Relaxed structures: P4/mmm TiAl(110) on P41212 TeO2(100)

7 cells of TiAl(110) on 3 of TeO2(100), with [1-1-2] along [011]; the film is strained by −0.4% and −3.1% in the plane and +2.0% along its normal. The learned potential PET-MAD placed the film on the substrate, for up to three pairs of terminations. DFT then relaxed up to 6 Å on each side of the interface, with the rest of the substrate held and the rest of the film rigid, and the same atoms of each slab alone.

The interface (42 Al, 96 O, 48 Te and 42 Ti atoms), relaxed in r2SCAN+rVV10:
228
Lattice="4.7759 7.6001 0 -9.5518 7.6001 0 0 0 44.8" pbc="T T F"
Te -4.876 7.51 6.993
Te -0.1 7.51 6.993
Te 4.676 7.51 6.993
O -6.37 6.397 7.168
O -1.594 6.397 7.168
O 3.181 6.397 7.168
O -0.716 1.507 7.731
O -5.492 9.107 7.731
O -0.716 9.107 7.731
O -3.124 4.142 7.964
O 1.652 4.142 7.964
O -3.124 11.742 7.964
O -8.668 6.99 8.552
O -3.892 6.99 8.552
O 0.884 6.99 8.552
Te -2.534 5.553 8.95
Te 2.242 5.553 8.95
Te -2.534 13.153 8.95
Te -2.299 2.028 9.203
Te -7.075 9.628 9.203
Te -2.299 9.628 9.203
O -1.153 3.411 9.786
O -5.928 11.011 9.786
O -1.153 11.011 9.786
O -6.433 8.184 10.292
O -1.657 8.184 10.292
O 3.119 8.184 10.292
O -4.053 5.252 10.385
O 0.723 5.252 10.385
O -4.053 12.852 10.385
O 1.242 2.409 10.848
O -3.534 10.009 10.848
O 1.242 10.009 10.848
Te -4.66 3.823 11.452
Te 0.116 3.823 11.452
Te -4.66 11.423 11.452
Te -4.909 7.614 11.614
Te -0.133 7.615 11.614
Te 4.643 7.615 11.614
O -6.035 6.19 12.163
O -1.259 6.19 12.163
O 3.517 6.19 12.163
O -3.045 4.289 12.713
O 1.731 4.289 12.713
O -3.045 11.889 12.713
O -0.656 1.411 12.79
O -5.432 9.011 12.79
O -0.656 9.011 12.79
O -8.396 7.111 13.289
O -3.62 7.111 13.289
O 1.155 7.111 13.289
Te -2.497 5.7 13.836
Te 2.279 5.7 13.836
Te -2.497 13.3 13.836
Te -2.279 1.9 14.055
Te -7.055 9.5 14.055
Te -2.279 9.5 14.055
O -1.155 3.311 14.602
O -5.931 10.911 14.602
O -1.155 10.911 14.602
O -4.119 5.211 15.101
O 0.656 5.211 15.101
O -4.119 12.811 15.101
O -6.507 8.089 15.178
O -1.731 8.089 15.178
O 3.045 8.089 15.178
O 1.233 2.389 15.677
O -3.543 9.989 15.677
O 1.233 9.989 15.677
Te -4.667 3.8 16.224
Te 0.109 3.8 16.224
Te -4.667 11.4 16.224
Te -4.885 7.6 16.443
Te -0.109 7.6 16.443
Te 4.667 7.6 16.443
O -6.008 6.189 16.99
O -1.233 6.189 16.99
O 3.543 6.189 16.99
O -3.045 4.289 17.489
O 1.731 4.289 17.489
O -3.045 11.889 17.489
O -0.656 1.411 17.566
O -5.432 9.011 17.566
O -0.656 9.011 17.566
O -8.396 7.111 18.065
O -3.62 7.111 18.065
O 1.155 7.111 18.065
Te -2.497 5.7 18.612
Te 2.279 5.7 18.612
Te -2.497 13.3 18.612
Te -2.279 1.9 18.831
Te -7.055 9.5 18.831
Te -2.279 9.5 18.831
O -1.155 3.311 19.378
O -5.931 10.911 19.378
O -1.155 10.911 19.378
O -4.119 5.211 19.877
O 0.656 5.211 19.877
O -4.119 12.811 19.877
O -6.507 8.089 19.954
O -1.731 8.089 19.954
O 3.045 8.089 19.954
O 1.147 2.296 20.409
O 1.259 9.975 20.388
O -3.603 9.907 20.458
Te 0.071 3.767 20.965
Te -4.65 11.375 20.977
Te -4.545 3.777 21.063
Te -4.931 7.601 21.243
Te 4.559 7.684 21.292
O -1.379 5.914 21.428
O -6.245 6.21 21.526
Te -0.343 7.613 21.527
O 3.412 6.117 21.667
O 1.76 4.021 22.251
O -3.073 4.263 22.328
O -3.022 11.777 22.322
O -0.918 1.301 22.469
O -5.57 8.903 22.498
O 0.816 6.525 22.891
O -4.091 6.718 22.895
O -1.656 7.877 22.854
O -8.563 6.911 23.009
O 0.611 9.344 23.001
Te -2.4 5.899 23.118
Te 2.421 5.469 23.233
Te -2.392 13.296 23.181
O -5.742 11.34 23.763
Te 1.948 8.618 24.011
Te -6.594 9.715 24.019
O -2.013 2.603 24.775
O -5.612 9.219 25.531
O 0.052 0.737 25.634
O 0.828 8.193 25.64
Te 0.921 4.262 25.762
Te -2.389 9.037 25.756
Te -3.796 12.132 25.875
Ti -0.78 2.228 26.094
Te -4.656 5.038 26.108
Ti -4.293 14.645 26.917
O -1.175 6.349 27.049
O 3.359 6.547 26.964
Ti -0.229 8.078 27.078
O -7.248 7.654 27.214
O -2.116 1.763 27.325
Ti -4.834 9.822 27.256
Ti -1.646 11.126 27.72
Ti 2.703 4.955 27.837
Ti -2.864 5.957 27.923
O 0.065 9.884 27.905
O -6.585 10.493 27.852
Al -3.118 3.109 28.056
Al -0.204 5.274 28.141
Al -5.957 6.613 28.063
Al -7.8 9.2 28.099
Al 2.802 7.758 28.18
Al -2.658 8.663 28.352
Al -4.075 12.132 28.451
Ti -0.52 9.754 29.9
Ti -6.066 10.802 29.956
Ti 0.077 1.067 30.083
Al 0.753 3.736 30.147
Ti -1.971 4.334 30.111
Al -4.655 4.862 30.066
Ti 1.426 6.471 30.051
Al -1.324 7.065 30.115
Ti -4.23 7.567 30.057
Al -3.315 10.329 30.131
Ti -2.523 13.061 30.243
Al -5.377 13.598 30.15
Al -6.817 8.131 30.342
Al 2.163 9.21 30.364
Al -3.681 3.253 32.143
Al -0.26 5.42 32.126
Ti 0.373 8.129 32.146
Al -2.324 8.673 32.074
Al -4.363 11.93 32.103
Ti -0.924 2.708 32.192
Ti 2.463 4.849 32.159
Ti -2.996 5.97 32.163
Al -5.706 6.497 32.188
Ti -8.477 7.057 32.216
Al 3.126 7.57 32.159
Ti -5.051 9.244 32.15
Al -7.776 9.769 32.161
Ti -1.606 11.353 32.171
Ti 0.071 1.074 34.168
Al 0.752 3.788 34.17
Ti -1.975 4.331 34.168
Al -4.706 4.873 34.17
Ti 1.436 6.503 34.168
Al -1.295 7.045 34.17
Ti -4.022 7.588 34.168
Al -6.753 8.13 34.17
Al 2.117 9.216 34.17
Ti -0.611 9.76 34.168
Al -3.341 10.302 34.17
Ti -6.069 10.845 34.168
Ti -2.658 13.017 34.168
Al -5.388 13.559 34.17
Ti -0.954 2.701 36.183
Al -3.683 3.245 36.206
Ti 2.457 4.873 36.183
Al -0.272 5.416 36.206
Ti -3.001 5.959 36.183
Al -5.73 6.502 36.206
Ti -8.459 7.044 36.183
Al 3.139 7.588 36.206
Ti 0.411 8.13 36.183
Al -2.319 8.674 36.206
Ti -5.048 9.216 36.183
Al -7.777 9.759 36.206
Ti -1.636 11.387 36.183
Al -4.365 11.931 36.206
Ti 0.068 1.074 38.191
Al 0.75 3.789 38.172
Ti -1.979 4.331 38.191
Al -4.708 4.874 38.172
Ti 1.432 6.502 38.191
Al -1.297 7.046 38.172
Ti -4.026 7.588 38.191
Al -6.755 8.132 38.172
Al 2.114 9.217 38.172
Ti -0.614 9.759 38.191
Al -3.344 10.303 38.172
Ti -6.073 10.845 38.191
Ti -2.661 13.017 38.191
Al -5.391 13.56 38.172

The strained slab of P4/mmm TiAl(110) alone (42 Al and 42 Ti atoms), relaxed in r2SCAN+rVV10:
84
Lattice="4.7759 7.6001 0 -9.5518 7.6001 0 0 0 23.04" pbc="T T F"
Ti -0.748 2.547 6.515
Al -3.477 3.09 6.508
Ti 2.664 4.718 6.515
Al -0.065 5.261 6.508
Ti -2.794 5.804 6.515
Al -5.523 6.347 6.508
Ti -8.252 6.889 6.515
Al 3.346 7.432 6.508
Ti 0.617 7.976 6.515
Al -2.112 8.518 6.508
Ti -4.841 9.062 6.515
Al -7.57 9.604 6.508
Ti -1.43 11.233 6.515
Al -4.159 11.775 6.508
Ti 0.276 0.918 8.516
Al 0.959 3.632 8.462
Ti -1.77 4.175 8.516
Al -4.499 4.718 8.462
Ti 1.641 6.346 8.516
Al -1.088 6.889 8.463
Ti -3.817 7.432 8.516
Al -6.546 7.975 8.462
Al 2.323 9.061 8.462
Ti -0.406 9.603 8.516
Al -3.135 10.146 8.462
Ti -5.864 10.689 8.516
Ti -2.452 12.861 8.515
Al -5.181 13.403 8.463
Ti -0.746 2.546 10.528
Al -3.475 3.088 10.51
Ti 2.665 4.717 10.528
Al -0.063 5.26 10.51
Ti -2.792 5.803 10.528
Al -5.522 6.346 10.51
Ti -8.25 6.888 10.528
Al 3.348 7.431 10.51
Ti 0.619 7.974 10.528
Al -2.11 8.517 10.51
Ti -4.84 9.06 10.528
Al -7.568 9.603 10.51
Ti -1.428 11.231 10.528
Al -4.157 11.774 10.51
Ti 0.279 0.917 12.516
Al 0.96 3.63 12.518
Ti -1.768 4.174 12.516
Al -4.498 4.716 12.518
Ti 1.644 6.345 12.516
Al -1.087 6.888 12.518
Ti -3.814 7.431 12.516
Al -6.545 7.973 12.518
Al 2.324 9.059 12.518
Ti -0.403 9.603 12.516
Al -3.134 10.145 12.518
Ti -5.861 10.688 12.516
Ti -2.45 12.86 12.516
Al -5.181 13.402 12.518
Ti -0.746 2.544 14.53
Ti 2.665 4.716 14.53
Ti -2.793 5.801 14.53
Ti -8.251 6.887 14.53
Ti 0.618 7.973 14.53
Ti -4.84 9.059 14.53
Ti -1.429 11.23 14.53
Al -3.475 3.088 14.554
Al -0.064 5.259 14.554
Al -5.522 6.345 14.554
Al 3.347 7.431 14.554
Al -2.111 8.516 14.554
Al -7.569 9.602 14.554
Al -4.158 11.774 14.554
Ti 0.276 0.917 16.538
Al 0.957 3.632 16.52
Ti -1.771 4.174 16.538
Al -4.501 4.717 16.52
Ti 1.64 6.345 16.538
Al -1.089 6.889 16.52
Ti -3.818 7.431 16.538
Al -6.548 7.974 16.52
Al 2.322 9.06 16.52
Ti -0.407 9.602 16.538
Al -3.136 10.146 16.52
Ti -5.865 10.688 16.538
Ti -2.453 12.86 16.538
Al -5.183 13.403 16.52
